Relaxed structures: amorphous Pr0.5Zr0.5O1.07N0.46 on 4H-SiC

The learned potential PET-MAD made the insulator by melting and quenching. DFT then relaxed each cell, the stacks only partly.

A periodic stack with two interfaces, and hydrogen caps where the channel is cut (C120H24N20O45Pr18Si120Zr18), relaxed in r2SCAN:
365
Lattice="9.2284 5.328 0 -9.2284 5.328 0 0 0 45.4435" pbc="T T T"
Si 1.536 2.646 0.008
Si -4.56 2.709 0.037
Si 4.561 2.692 0.039
Si -6.12 5.346 0.014
Si -0.007 5.295 -0.001
Si 3.027 5.264 0.047
Si -3.077 5.319 0.128
C -1.534 9.768 0.546
C -3.063 1.768 0.61
C -0.006 1.752 0.578
C 3.064 1.775 0.648
C -1.546 4.41 0.623
C 4.604 4.443 0.645
C -3.075 7.123 0.601
C 0.022 7.095 0.577
C 3.117 7.088 0.586
C 1.557 9.752 0.575
C 1.507 4.409 0.677
C -4.613 4.453 0.685
Si -3.068 1.772 2.501
Si -0.006 1.768 2.484
Si 3.07 1.776 2.526
Si -4.617 4.44 2.548
Si -1.536 4.426 2.515
Si 1.53 4.432 2.533
Si 4.616 4.442 2.521
Si -3.073 7.114 2.51
Si 0.005 7.105 2.489
Si 3.084 7.101 2.5
Si -1.535 9.769 2.473
Si 1.536 9.765 2.488
C -1.538 0.888 3.142
C 1.538 0.888 3.142
C -6.152 3.552 3.142
C -3.076 3.552 3.142
C 0 3.552 3.142
C 3.076 3.552 3.142
C 6.152 3.552 3.142
C -4.614 6.216 3.142
C -1.538 6.216 3.142
C 1.538 6.216 3.142
C 4.614 6.216 3.142
C 0 8.88 3.142
Si -1.538 0.888 5.036
Si 1.538 0.888 5.036
Si -6.152 3.552 5.036
Si -3.076 3.552 5.036
Si 0 3.552 5.036
Si 3.076 3.552 5.036
Si 6.152 3.552 5.036
Si -4.614 6.216 5.036
Si -1.538 6.216 5.036
Si 1.538 6.216 5.036
Si 4.614 6.216 5.036
Si 0 8.88 5.036
C -3.076 1.776 5.666
C 0 1.776 5.666
C 3.076 1.776 5.666
C -7.69 4.44 5.666
C -4.614 4.44 5.666
C -1.538 4.44 5.666
C 1.538 4.44 5.666
C 4.614 4.44 5.666
C 7.69 4.44 5.666
C -3.076 7.104 5.666
C 0 7.104 5.666
C 3.076 7.104 5.666
Si -3.076 1.776 7.554
Si 0 1.776 7.554
Si 3.076 1.776 7.554
Si -7.69 4.44 7.554
Si -4.614 4.44 7.554
Si -1.538 4.44 7.554
Si 1.538 4.44 7.554
Si 4.614 4.44 7.554
Si 7.69 4.44 7.554
Si -3.076 7.104 7.554
Si 0 7.104 7.554
Si 3.076 7.104 7.554
C 0 0 8.178
C -4.614 2.664 8.178
C -1.538 2.664 8.178
C 1.538 2.664 8.178
C 4.614 2.664 8.178
C -6.152 5.328 8.178
C -3.076 5.328 8.178
C 0 5.328 8.178
C 3.076 5.328 8.178
C 6.152 5.328 8.178
C -1.538 7.992 8.178
C 1.538 7.992 8.178
Si 0 0 10.071
Si -4.614 2.664 10.071
Si -1.538 2.664 10.071
Si 1.538 2.664 10.071
Si 4.614 2.664 10.071
Si -6.152 5.328 10.071
Si -3.076 5.328 10.071
Si 0 5.328 10.071
Si 3.076 5.328 10.071
Si 6.152 5.328 10.071
Si -1.538 7.992 10.071
Si 1.538 7.992 10.071
C -3.076 1.776 10.702
C 0 1.776 10.702
C 3.076 1.776 10.702
C -7.69 4.44 10.702
C -4.614 4.44 10.702
C -1.538 4.44 10.702
C 1.538 4.44 10.702
C 4.614 4.44 10.702
C 7.69 4.44 10.702
C -3.076 7.104 10.702
C 0 7.104 10.702
C 3.076 7.104 10.702
H -3.076 1.776 11.772
H 0 1.776 11.772
H 3.076 1.776 11.772
H -7.69 4.44 11.772
H -4.614 4.44 11.772
H -1.538 4.44 11.772
H 1.538 4.44 11.772
H 4.614 4.44 11.772
H 7.69 4.44 11.772
H -3.076 7.104 11.772
H 0 7.104 11.772
H 3.076 7.104 11.772
H -3.076 1.776 15.632
H 0 1.776 15.632
H 3.076 1.776 15.632
H -7.69 4.44 15.632
H -4.614 4.44 15.632
H -1.538 4.44 15.632
H 1.538 4.44 15.632
H 4.614 4.44 15.632
H 7.69 4.44 15.632
H -3.076 7.104 15.632
H 0 7.104 15.632
H 3.076 7.104 15.632
C -3.076 1.776 16.702
C 0 1.776 16.702
C 3.076 1.776 16.702
C -7.69 4.44 16.702
C -4.614 4.44 16.702
C -1.538 4.44 16.702
C 1.538 4.44 16.702
C 4.614 4.44 16.702
C 7.69 4.44 16.702
C -3.076 7.104 16.702
C 0 7.104 16.702
C 3.076 7.104 16.702
Si 0 0 17.333
Si -4.614 2.664 17.333
Si -1.538 2.664 17.333
Si 1.538 2.664 17.333
Si 4.614 2.664 17.333
Si -6.152 5.328 17.333
Si -3.076 5.328 17.333
Si 0 5.328 17.333
Si 3.076 5.328 17.333
Si 6.152 5.328 17.333
Si -1.538 7.992 17.333
Si 1.538 7.992 17.333
C 0 0 19.227
C -4.614 2.664 19.227
C -1.538 2.664 19.227
C 1.538 2.664 19.227
C 4.614 2.664 19.227
C -6.152 5.328 19.227
C -3.076 5.328 19.227
C 0 5.328 19.227
C 3.076 5.328 19.227
C 6.152 5.328 19.227
C -1.538 7.992 19.227
C 1.538 7.992 19.227
Si -3.076 1.776 19.85
Si 0 1.776 19.85
Si 3.076 1.776 19.85
Si -7.69 4.44 19.85
Si -4.614 4.44 19.85
Si -1.538 4.44 19.85
Si 1.538 4.44 19.85
Si 4.614 4.44 19.85
Si 7.69 4.44 19.85
Si -3.076 7.104 19.85
Si 0 7.104 19.85
Si 3.076 7.104 19.85
C -3.076 1.776 21.738
C 0 1.776 21.738
C 3.076 1.776 21.738
C -7.69 4.44 21.738
C -4.614 4.44 21.738
C -1.538 4.44 21.738
C 1.538 4.44 21.738
C 4.614 4.44 21.738
C 7.69 4.44 21.738
C -3.076 7.104 21.738
C 0 7.104 21.738
C 3.076 7.104 21.738
Si -1.538 0.888 22.369
Si 1.538 0.888 22.369
Si -6.152 3.552 22.369
Si -3.076 3.552 22.369
Si 0 3.552 22.369
Si 3.076 3.552 22.369
Si 6.152 3.552 22.369
Si -4.614 6.216 22.369
Si -1.538 6.216 22.369
Si 1.538 6.216 22.369
Si 4.614 6.216 22.369
Si 0 8.88 22.369
C -1.538 0.888 24.262
C 1.538 0.888 24.262
C -6.152 3.552 24.262
C -3.076 3.552 24.262
C 0 3.552 24.262
C 3.076 3.552 24.262
C 6.152 3.552 24.262
C -4.614 6.216 24.262
C -1.538 6.216 24.262
C 1.538 6.216 24.262
C 4.614 6.216 24.262
C 0 8.88 24.262
Si -3.067 1.775 24.907
Si -0.003 1.77 24.877
Si -4.608 4.444 24.907
Si -1.544 4.445 24.898
Si 1.534 4.43 24.909
Si 4.613 4.445 24.903
Si 7.686 4.45 24.882
Si -6.148 7.093 24.882
Si -3.074 7.105 24.909
Si -0.006 7.115 24.88
Si 3.078 7.096 24.901
Si 1.537 9.767 24.891
C 0 1.754 26.742
C -3.048 1.786 26.826
C -4.599 4.443 26.816
C 1.515 4.408 26.838
C -1.545 4.462 26.782
C 4.6 4.458 26.807
C 7.674 4.482 26.752
C -6.134 7.072 26.77
C -3.074 7.129 26.81
C -0.019 7.149 26.76
C 3.079 7.082 26.806
C 1.534 9.759 26.784
Si 1.538 2.565 27.373
Si -4.596 2.657 27.382
Si -1.473 2.692 27.415
Si 4.603 2.683 27.393
Si -6.159 5.292 27.398
Si 6.145 5.333 27.44
Si 9.217 5.323 27.419
Si -0.031 5.385 27.354
Si 1.53 7.981 27.387
Si -1.554 8.077 27.396
Si 3.049 5.3 27.475
Si -3.053 5.361 27.511
O 1.563 2.288 29.005
O -4.589 2.655 29.047
O 4.495 2.704 29.036
O -1.28 2.782 29.041
O -0.049 5.584 28.98
O 1.597 7.939 29.033
O -1.562 8.345 29.026
O -6.185 5.204 29.104
O 2.953 5.189 29.128
O 6.127 5.298 29.11
N 0.018 10.639 29.138
N -3.068 5.462 29.239
Pr 0.983 4.068 30.232
Zr -4.609 6.384 30.267
Zr 3.036 8.414 30.287
Zr 7.747 4.839 30.426
Zr -7.845 5.943 30.499
Pr -2.822 3.206 30.6
Pr -1.315 6.748 30.595
Pr 4.439 4.599 30.831
O -4.725 4.477 31.218
O 2.863 1.82 31.344
O -3.527 7.611 31.438
O -0.949 4.602 31.635
O 1.82 9.422 31.59
O 6.424 6.051 31.703
O 3.578 7.059 31.66
N -0.086 0.738 31.966
O 2.324 4.606 32.035
N -1.168 8.726 31.952
Zr 0.415 9.36 33.241
Zr -1.601 1.333 33.311
O -2.777 3.211 33.295
Pr -5.179 4.221 33.449
Zr 2.567 6.29 33.359
O 0.789 7.181 33.43
Zr -2.82 8.291 33.385
Pr 2.284 2.638 33.511
O 4.584 3.721 33.5
Zr -1.372 4.619 33.627
O -2.737 6.191 33.644
O -7.121 5.431 33.937
O -0.136 2.932 33.953
O 7.665 4.72 34.088
N 3.496 7.567 34.707
O 2.045 4.95 34.857
O -1.865 1.492 35.427
O 0.453 9.076 35.405
O -2.639 8.15 35.566
O -4.462 4.917 35.674
N -1.12 5.182 35.722
O 2.343 2.249 35.944
Pr 0.761 6.692 36.018
Zr -2.898 6.191 36.11
Pr -3.895 2.531 36.169
Zr 7.701 4.797 36.261
Pr -7.04 5.227 36.268
Pr -0.058 2.94 36.409
Pr 3.526 4.16 36.604
O 0.064 0.643 37.123
N 5.93 5.211 37.417
N 1.593 5.09 37.797
O -0.925 8.884 37.946
O -1.87 3.039 38.037
N -3.086 6.385 38.157
O 4.276 8.151 38.186
O -6.776 4.887 38.689
Pr -3.031 8.775 39.011
N 3.716 3.185 39.143
Pr 5.931 6.935 39.319
Pr 0.135 10.33 39.32
Pr -1.523 4.85 39.38
Zr 2.344 4.692 39.644
Pr -4.969 6.132 39.584
Zr 2.923 8.349 39.819
N 3.441 6.316 40.29
O 7.29 5.307 40.578
O 0.56 4.597 40.842
O -2.231 3.111 40.918
N 1.111 8.808 40.856
N -2.984 5.99 41.219
N -5.232 3.915 41.252
Pr 0.119 6.944 42.197
Zr -3.418 4.048 42.296
Zr 7.617 5.941 42.639
Zr 0.155 3.547 42.718
Zr -7.358 4.352 42.701
Pr 3.978 6.439 42.66
Zr -3.234 7.153 42.968
N -1.538 2.598 43.56
N 6.042 5.41 43.641
N -1.528 7.875 43.61
N 1.73 7.926 43.63
N 0.091 10.587 43.55
N -0.044 5.153 43.73
O 1.501 2.645 43.802
O 4.489 2.704 43.841
O -4.414 2.914 43.833
O -6.028 5.366 43.821
O 2.871 5.109 43.883
O -3.144 5.349 43.902
Si -1.543 2.636 45.344
Si -9.2 5.312 45.326
Si 6.119 5.323 45.378
Si -1.503 7.994 45.351
Si 1.588 7.957 45.377

A periodic stack with two interfaces, and hydrogen caps where the channel is cut (C120H24N20O45Pr18Si120Zr18), relaxed in r2SCAN:
365
Lattice="9.2284 5.328 0 -9.2284 5.328 0 0 0 46.2236" pbc="T T T"
Si -0.003 5.357 0.009
Si 4.612 2.681 0.335
Si 1.563 8.001 0.524
C -3.085 1.78 0.553
C -0.011 1.788 0.567
C -4.578 4.421 0.595
C 1.512 4.411 0.634
C -7.672 4.473 0.571
C -1.54 4.489 0.624
C 4.615 4.464 0.593
C 7.686 4.472 0.572
C -6.142 7.071 0.612
C -3.06 7.142 0.645
C 3.082 7.053 0.64
C -0.018 7.144 0.669
Si -3.067 1.777 2.444
Si -0.016 1.78 2.454
Si -4.597 4.431 2.48
Si -1.54 4.435 2.49
Si 1.526 4.425 2.5
Si 4.621 4.449 2.514
Si -7.693 4.459 2.529
Si 7.686 4.459 2.455
Si -6.152 7.094 2.529
Si -3.07 7.112 2.544
Si -0.015 7.109 2.565
Si 3.089 7.084 2.556
C -1.538 0.888 3.142
C 1.538 0.888 3.142
C -6.152 3.552 3.142
C -3.076 3.552 3.142
C 0 3.552 3.142
C 3.076 3.552 3.142
C 6.152 3.552 3.142
C -4.614 6.216 3.142
C -1.538 6.216 3.142
C 1.538 6.216 3.142
C 4.614 6.216 3.142
C 0 8.88 3.142
Si -1.538 0.888 5.036
Si 1.538 0.888 5.036
Si -6.152 3.552 5.036
Si -3.076 3.552 5.036
Si 0 3.552 5.036
Si 3.076 3.552 5.036
Si 6.152 3.552 5.036
Si -4.614 6.216 5.036
Si -1.538 6.216 5.036
Si 1.538 6.216 5.036
Si 4.614 6.216 5.036
Si 0 8.88 5.036
C -3.076 1.776 5.666
C 0 1.776 5.666
C 3.076 1.776 5.666
C -7.69 4.44 5.666
C -4.614 4.44 5.666
C -1.538 4.44 5.666
C 1.538 4.44 5.666
C 4.614 4.44 5.666
C 7.69 4.44 5.666
C -3.076 7.104 5.666
C 0 7.104 5.666
C 3.076 7.104 5.666
Si -3.076 1.776 7.554
Si 0 1.776 7.554
Si 3.076 1.776 7.554
Si -7.69 4.44 7.554
Si -4.614 4.44 7.554
Si -1.538 4.44 7.554
Si 1.538 4.44 7.554
Si 4.614 4.44 7.554
Si 7.69 4.44 7.554
Si -3.076 7.104 7.554
Si 0 7.104 7.554
Si 3.076 7.104 7.554
C 0 0 8.178
C -4.614 2.664 8.178
C -1.538 2.664 8.178
C 1.538 2.664 8.178
C 4.614 2.664 8.178
C -6.152 5.328 8.178
C -3.076 5.328 8.178
C 0 5.328 8.178
C 3.076 5.328 8.178
C 6.152 5.328 8.178
C -1.538 7.992 8.178
C 1.538 7.992 8.178
Si 0 0 10.071
Si -4.614 2.664 10.071
Si -1.538 2.664 10.071
Si 1.538 2.664 10.071
Si 4.614 2.664 10.071
Si -6.152 5.328 10.071
Si -3.076 5.328 10.071
Si 0 5.328 10.071
Si 3.076 5.328 10.071
Si 6.152 5.328 10.071
Si -1.538 7.992 10.071
Si 1.538 7.992 10.071
C -3.076 1.776 10.702
C 0 1.776 10.702
C 3.076 1.776 10.702
C -7.69 4.44 10.702
C -4.614 4.44 10.702
C -1.538 4.44 10.702
C 1.538 4.44 10.702
C 4.614 4.44 10.702
C 7.69 4.44 10.702
C -3.076 7.104 10.702
C 0 7.104 10.702
C 3.076 7.104 10.702
H -3.076 1.776 11.772
H 0 1.776 11.772
H 3.076 1.776 11.772
H -7.69 4.44 11.772
H -4.614 4.44 11.772
H -1.538 4.44 11.772
H 1.538 4.44 11.772
H 4.614 4.44 11.772
H 7.69 4.44 11.772
H -3.076 7.104 11.772
H 0 7.104 11.772
H 3.076 7.104 11.772
H -3.076 1.776 15.632
H 0 1.776 15.632
H 3.076 1.776 15.632
H -7.69 4.44 15.632
H -4.614 4.44 15.632
H -1.538 4.44 15.632
H 1.538 4.44 15.632
H 4.614 4.44 15.632
H 7.69 4.44 15.632
H -3.076 7.104 15.632
H 0 7.104 15.632
H 3.076 7.104 15.632
C -3.076 1.776 16.702
C 0 1.776 16.702
C 3.076 1.776 16.702
C -7.69 4.44 16.702
C -4.614 4.44 16.702
C -1.538 4.44 16.702
C 1.538 4.44 16.702
C 4.614 4.44 16.702
C 7.69 4.44 16.702
C -3.076 7.104 16.702
C 0 7.104 16.702
C 3.076 7.104 16.702
Si 0 0 17.333
Si -4.614 2.664 17.333
Si -1.538 2.664 17.333
Si 1.538 2.664 17.333
Si 4.614 2.664 17.333
Si -6.152 5.328 17.333
Si -3.076 5.328 17.333
Si 0 5.328 17.333
Si 3.076 5.328 17.333
Si 6.152 5.328 17.333
Si -1.538 7.992 17.333
Si 1.538 7.992 17.333
C 0 0 19.227
C -4.614 2.664 19.227
C -1.538 2.664 19.227
C 1.538 2.664 19.227
C 4.614 2.664 19.227
C -6.152 5.328 19.227
C -3.076 5.328 19.227
C 0 5.328 19.227
C 3.076 5.328 19.227
C 6.152 5.328 19.227
C -1.538 7.992 19.227
C 1.538 7.992 19.227
Si -3.076 1.776 19.85
Si 0 1.776 19.85
Si 3.076 1.776 19.85
Si -7.69 4.44 19.85
Si -4.614 4.44 19.85
Si -1.538 4.44 19.85
Si 1.538 4.44 19.85
Si 4.614 4.44 19.85
Si 7.69 4.44 19.85
Si -3.076 7.104 19.85
Si 0 7.104 19.85
Si 3.076 7.104 19.85
C -3.076 1.776 21.738
C 0 1.776 21.738
C 3.076 1.776 21.738
C -7.69 4.44 21.738
C -4.614 4.44 21.738
C -1.538 4.44 21.738
C 1.538 4.44 21.738
C 4.614 4.44 21.738
C 7.69 4.44 21.738
C -3.076 7.104 21.738
C 0 7.104 21.738
C 3.076 7.104 21.738
Si -1.538 0.888 22.369
Si 1.538 0.888 22.369
Si -6.152 3.552 22.369
Si -3.076 3.552 22.369
Si 0 3.552 22.369
Si 3.076 3.552 22.369
Si 6.152 3.552 22.369
Si -4.614 6.216 22.369
Si -1.538 6.216 22.369
Si 1.538 6.216 22.369
Si 4.614 6.216 22.369
Si 0 8.88 22.369
C -1.538 0.888 24.262
C 1.538 0.888 24.262
C -6.152 3.552 24.262
C -3.076 3.552 24.262
C 0 3.552 24.262
C 3.076 3.552 24.262
C 6.152 3.552 24.262
C -4.614 6.216 24.262
C -1.538 6.216 24.262
C 1.538 6.216 24.262
C 4.614 6.216 24.262
C 0 8.88 24.262
Si 0 7.089 24.839
Si -3.07 1.773 24.916
Si -0.003 1.768 24.931
Si 3.072 1.775 24.917
Si -4.604 4.436 24.918
Si -1.538 4.421 24.926
Si 1.537 4.427 24.925
Si 4.601 4.441 24.92
Si -7.679 4.455 24.866
Si 7.677 4.451 24.858
Si -3.09 7.103 24.863
Si 3.088 7.109 24.873
C -0.013 1.732 26.817
C -4.587 4.428 26.795
C -1.542 4.414 26.812
C 1.532 4.433 26.806
C 4.584 4.449 26.806
C 7.656 4.438 26.754
C -7.677 4.455 26.755
C -6.164 7.089 26.788
C -3.102 7.096 26.778
C 0 7.069 26.843
C 3.095 7.116 26.802
C 6.167 7.071 26.795
Si -1.566 7.993 27.053
Si 1.552 8.017 27.076
Si 1.52 2.646 27.443
Si -4.548 2.665 27.445
Si 4.563 2.68 27.428
Si -1.536 2.627 27.485
Si -0.009 5.237 27.516
Si -6.105 5.315 27.491
Si -3.059 5.314 27.46
Si 3.042 5.34 27.497
Si 6.114 5.306 27.465
Si -0.022 10.578 27.485
O 4.571 2.666 29.044
O -4.419 2.58 29.066
O -1.571 2.607 29.128
O 1.433 2.627 29.067
O -0.071 5.185 29.115
O 6.163 5.247 29.097
O -3.074 5.517 29.061
O 3.016 5.549 29.08
N -0.025 10.229 29.125
N -6.079 5.28 29.176
Zr 1.328 0.78 30.183
Zr -4.483 6.23 30.373
Zr 6.204 6.875 30.511
Zr -0.277 3.772 30.677
Pr 3.137 8.372 30.66
Pr -1.452 8.934 30.75
Pr 3.704 4.147 30.842
O 0.166 1.867 31.43
O -7.642 4.561 31.437
O 1.488 4.183 31.537
O -6.198 6.948 31.455
O -3.528 7.814 31.518
O 4.467 6.662 31.587
O 6.971 5.421 31.701
O -2.174 2.877 31.774
N -4.608 4.695 31.794
O -1.085 5.229 31.9
O -0.347 8.299 32.662
Zr -6.43 5.438 32.933
Zr -2.9 4.454 32.97
O 3.81 4.028 33.25
Zr -0.426 6.51 33.4
Pr -1.021 1.127 33.463
Zr 1.687 3.853 33.657
Zr -4.004 7.761 33.723
O 2.816 8.841 33.832
O -8.213 5.499 33.97
N 1.462 5.749 34.011
N -2.434 6.255 34.05
O -0.459 3.258 34.267
Pr 4.194 6.666 34.265
N -5.433 6.467 34.478
N -3.729 3.591 34.666
Zr 1.097 9.07 35.02
N 6.427 6.24 35.309
O -0.15 7.377 35.427
N -3.398 8.517 35.511
O 2.145 3.52 35.606
Zr -4.986 4.871 35.716
Pr -2.068 3.064 36.209
O -0.376 10.049 36.195
Zr -2.077 6.879 36.26
O 3.099 6.76 36.443
N -6.816 4.256 36.514
Pr 1.18 5.4 36.49
Zr 6.698 4.706 36.628
Pr 3.69 2.696 37.018
O -1.158 5.141 36.975
O -3.975 6.004 37.078
O -3.977 3.224 37.875
Zr -8.519 5.049 37.933
N -1.898 7.872 38.013
Zr 3.339 7.991 37.983
N 5.205 4.427 38.21
O 1.733 1.358 38.27
O 2.201 4.213 38.37
N 8.007 5.539 38.844
O 1.64 8.868 38.901
Pr -2.548 5.739 39.388
O -1.506 3.686 39.563
Zr -2.296 9.182 39.585
Pr -2.966 1.838 39.742
Zr 3.726 4.772 39.709
N 3.611 6.818 39.725
Pr 0.673 2.824 39.773
Pr 1.037 7.471 40.601
N -1.428 7.581 40.879
O 2.314 3.93 41.128
N 5.409 4.311 41.089
O -3.738 5.731 41.495
N 0.035 1.967 41.974
O -3.162 2.022 42.065
O 1.413 9.155 42.061
O 1.666 6.386 42.495
Pr -2.959 7.745 42.575
Pr 4.322 5.858 42.858
Pr -7.465 5.97 42.853
Pr 0.923 4.143 43.112
Pr -3.728 4.071 43.162
Zr -1.485 1.286 43.279
Pr 0.802 7.968 43.883
N -9.19 5.324 44.349
N 6.135 5.321 44.307
N -1.594 2.927 44.413
O -5.973 5.211 44.524
O 4.31 7.875 44.542
O 1.746 2.552 44.568
O 2.958 5.117 44.589
O -3.074 5.664 44.601
O -1.47 7.98 44.553
O 0.075 5.648 44.659
Si -0.032 0.036 46.039
Si 6.169 5.343 45.996
Si -1.556 2.736 46.101
Si -6.07 5.289 46.129
Si 4.595 7.96 46.146
Si 1.543 2.636 46.171
Si 3.023 5.253 46.18
Si -3.053 5.382 46.188
Si -1.556 8.059 46.167
